Relaxed surfaces of MnFeCo2 (Fm-3m)

Miller indices refer to the conventional cell with roughly a = 5.7 Å. A slab's termination, or an adsorbate's site, needn't be the most stable one. Unless it was free, the lattice is the bulk crystal's, which may come from another functional.

A (110) slab (10 Co, 5 Fe and 5 Mn atoms, net moment 47.1 μB), relaxed in RPBE:
20
Lattice="4.0797 0 0 0 5.7696 0 0 0 22.4395" pbc="T T F"
Mn 0 0 7.059
Co 2.04 1.474 7.201
Fe 0 2.885 7.22
Co 2.04 4.295 7.201
Fe 2.04 0 9.152
Co 0 1.433 9.175
Mn 2.04 2.885 9.192
Co 0 4.336 9.175
Mn 0 0 11.22
Co 2.04 1.438 11.22
Fe 0 2.885 11.22
Co 2.04 4.332 11.22
Mn 2.04 2.885 13.248
Fe 2.04 0 13.288
Co 0 1.433 13.264
Co 0 4.336 13.264
Co 2.04 1.474 15.238
Fe 0 2.885 15.219
Co 2.04 4.295 15.238
Mn 0 0 15.38

A (110) slab with O added as an adsorbate (20 Co, 10 Fe, 10 Mn and 1 O atoms, net moment 93.9 μB), relaxed in RPBE with the first 24 atoms held:
41
Lattice="4.0797 5.7696 0 -4.0797 5.7696 0 0 0 22.4395" pbc="T T F"
Mn 0 0 5.809
Mn 0 5.77 5.809
Fe 0 2.885 5.97
Co -2.04 4.295 5.951
Co 2.04 4.295 5.951
Co -2.04 7.244 5.951
Co 2.04 7.244 5.951
Fe 0 8.654 5.97
Co 0 1.433 7.925
Mn -2.04 2.885 7.942
Mn 2.04 2.885 7.942
Co 0 4.336 7.925
Fe -2.04 5.77 7.902
Fe 2.04 5.77 7.902
Co 0 7.203 7.925
Co 0 10.106 7.925
Mn 0 0 9.97
Fe 0 2.885 9.97
Co -2.04 4.332 9.97
Co 2.04 4.332 9.97
Mn 0 5.77 9.97
Co -2.04 7.207 9.97
Co 2.04 7.207 9.97
Fe 0 8.654 9.97
Co 0.009 1.424 12.027
Mn 2.041 2.9 11.994
Co -0.008 4.342 12.024
Fe -2.039 5.77 11.976
Fe 2.044 5.77 12.05
Co -0.008 7.197 12.024
Mn 2.041 8.64 11.994
Co 0.009 10.115 12.027
Fe -0.008 2.895 13.96
Co -2.042 4.271 14.012
Co 2.051 4.296 13.974
Co 2.051 7.243 13.974
Co -2.042 7.268 14.012
Fe -0.008 8.645 13.96
Mn 0.017 5.77 14.207
Mn 4.072 5.77 14.235
O -2.3 5.77 15.119

A (110) slab with O added as an adsorbate (20 Co, 10 Fe, 10 Mn and 1 O atoms, net moment 93.6 μB), relaxed in RPBE with the first 24 atoms held:
41
Lattice="4.0797 5.7696 0 -4.0797 5.7696 0 0 0 22.4395" pbc="T T F"
Mn 0 0 5.809
Mn 0 5.77 5.809
Fe 0 2.885 5.97
Co -2.04 4.295 5.951
Co 2.04 4.295 5.951
Co -2.04 7.244 5.951
Co 2.04 7.244 5.951
Fe 0 8.654 5.97
Co 0 1.433 7.925
Mn -2.04 2.885 7.942
Mn 2.04 2.885 7.942
Co 0 4.336 7.925
Fe -2.04 5.77 7.902
Fe 2.04 5.77 7.902
Co 0 7.203 7.925
Co 0 10.106 7.925
Mn 0 0 9.97
Fe 0 2.885 9.97
Co -2.04 4.332 9.97
Co 2.04 4.332 9.97
Mn 0 5.77 9.97
Co -2.04 7.207 9.97
Co 2.04 7.207 9.97
Fe 0 8.654 9.97
Co 0 1.438 11.998
Co 0 4.348 12.012
Fe -2.043 5.778 12.038
Fe 2.043 5.778 12.038
Co 0 7.207 12.022
Mn -2.043 8.649 12.001
Mn 2.043 8.649 12.001
Co 0 10.095 12.012
Fe 0 2.974 14.001
Co -2.051 4.307 13.955
Co 2.051 4.307 13.955
Co -2.096 7.245 14.047
Co 2.096 7.245 14.047
Fe 0 8.645 13.966
Mn 0 5.798 14.121
Mn 0 11.466 14.104
O 0 1.469 15.131

A (110) slab with O added as an adsorbate (20 Co, 10 Fe, 10 Mn and 1 O atoms, net moment 93.1 μB), relaxed in RPBE with the first 24 atoms held:
41
Lattice="4.0797 5.7696 0 -4.0797 5.7696 0 0 0 22.4395" pbc="T T F"
Mn 0 0 5.809
Mn 0 5.77 5.809
Fe 0 2.885 5.97
Co -2.04 4.295 5.951
Co 2.04 4.295 5.951
Co -2.04 7.244 5.951
Co 2.04 7.244 5.951
Fe 0 8.654 5.97
Co 0 1.433 7.925
Mn -2.04 2.885 7.942
Mn 2.04 2.885 7.942
Co 0 4.336 7.925
Fe -2.04 5.77 7.902
Fe 2.04 5.77 7.902
Co 0 7.203 7.925
Co 0 10.106 7.925
Mn 0 0 9.97
Fe 0 2.885 9.97
Co -2.04 4.332 9.97
Co 2.04 4.332 9.97
Mn 0 5.77 9.97
Co -2.04 7.207 9.97
Co 2.04 7.207 9.97
Fe 0 8.654 9.97
Co -0.003 1.439 12.009
Mn 2.037 2.886 11.99
Co 0 4.331 12.021
Fe -2.041 5.771 12.026
Fe 2.034 5.77 12.034
Co 0 7.209 12.012
Mn 2.035 8.655 12.001
Co -0.001 10.113 12.02
Fe -0.002 2.921 14.037
Co -2.074 4.323 13.956
Co 2.035 4.289 13.956
Co -2.013 7.243 13.97
Co 2.019 7.244 14.027
Fe -0.006 8.658 13.965
Mn -0.004 5.776 14.113
Mn 4.072 5.76 14.138
O -0.523 1.47 15.162

A (110) slab (20 Co, 10 Fe and 10 Mn atoms, net moment 94.1 μB), relaxed in RPBE with the first 24 atoms held:
40
Lattice="4.0797 5.7696 0 -4.0797 5.7696 0 0 0 22.4395" pbc="T T F"
Mn 0 0 5.809
Mn 0 5.77 5.809
Fe 0 2.885 5.97
Co -2.04 4.295 5.951
Co 2.04 4.295 5.951
Co -2.04 7.244 5.951
Co 2.04 7.244 5.951
Fe 0 8.654 5.97
Co 0 1.433 7.925
Mn -2.04 2.885 7.942
Mn 2.04 2.885 7.942
Co 0 4.336 7.925
Fe -2.04 5.77 7.902
Fe 2.04 5.77 7.902
Co 0 7.203 7.925
Co 0 10.106 7.925
Mn 0 0 9.97
Fe 0 2.885 9.97
Co -2.04 4.332 9.97
Co 2.04 4.332 9.97
Mn 0 5.77 9.97
Co -2.04 7.207 9.97
Co 2.04 7.207 9.97
Fe 0 8.654 9.97
Co 0.001 1.433 12.016
Mn -2.04 2.885 11.999
Mn 2.04 2.885 11.999
Co 0 4.337 12.016
Fe -2.04 5.77 12.043
Fe 2.04 5.77 12.041
Co 0 7.203 12.016
Co 0.001 10.106 12.016
Fe 0.001 2.885 13.971
Co -2.039 4.294 13.99
Co 2.041 4.295 13.989
Co -2.039 7.245 13.99
Co 2.041 7.244 13.989
Fe 0.001 8.654 13.971
Mn -4.078 5.77 14.135
Mn 0 5.77 14.134
